Relaxed crystal structures

Ce2Ni2Sn (Immm), relaxed in r2SCAN:
{"group": "Immm", "cell": {"a": 4.349, "b": 5.735, "c": 8.469}, "sites": [["Ce", "4i", 0, 0, 0.3], ["Ni", "4g", 0, 0.2863, 0], ["Sn", "2b", 0, 0.5, 0.5]]}

NaNiSn3 (Pm-3m), relaxed in r2SCAN:
{"group": "Pm-3m", "cell": {"a": 5.016}, "sites": [["Na", "1a", 0, 0, 0], ["Ni", "1b", 0.5, 0.5, 0.5], ["Sn", "3c", 0, 0.5, 0.5]]}

LaNiSn3 (Pm-3m), relaxed in r2SCAN:
{"group": "Pm-3m", "cell": {"a": 5.013}, "sites": [["La", "1a", 0, 0, 0], ["Ni", "1b", 0.5, 0.5, 0.5], ["Sn", "3c", 0, 0.5, 0.5]]}

LiCoNiSn (F-43m), relaxed in r2SCAN:
{"group": "F-43m", "cell": {"a": 5.975}, "sites": [["Li", "4b", 0.5, 0.5, 0.5], ["Ni", "4c", 0.25, 0.25, 0.25], ["Co", "4d", 0.75, 0.75, 0.75], ["Sn", "4a", 0, 0, 0]]}

LiCoNiSn (F-43m), no spin, relaxed in r2SCAN:
{"group": "F-43m", "cell": {"a": 5.906}, "sites": [["Li", "4b", 0.5, 0.5, 0.5], ["Ni", "4c", 0.25, 0.25, 0.25], ["Co", "4d", 0.75, 0.75, 0.75], ["Sn", "4a", 0, 0, 0]]}

KNiSn3 (Pm-3m), relaxed in r2SCAN:
{"group": "Pm-3m", "cell": {"a": 5.091}, "sites": [["K", "1a", 0, 0, 0], ["Ni", "1b", 0.5, 0.5, 0.5], ["Sn", "3c", 0, 0.5, 0.5]]}

LiNi2Sn (F-43m), relaxed in r2SCAN:
{"group": "F-43m", "cell": {"a": 5.916}, "sites": [["Li", "4d", 0.75, 0.75, 0.75], ["Ni", "4c", 0.25, 0.25, 0.25], ["Ni", "4b", 0.5, 0.5, 0.5], ["Sn", "4a", 0, 0, 0]]}
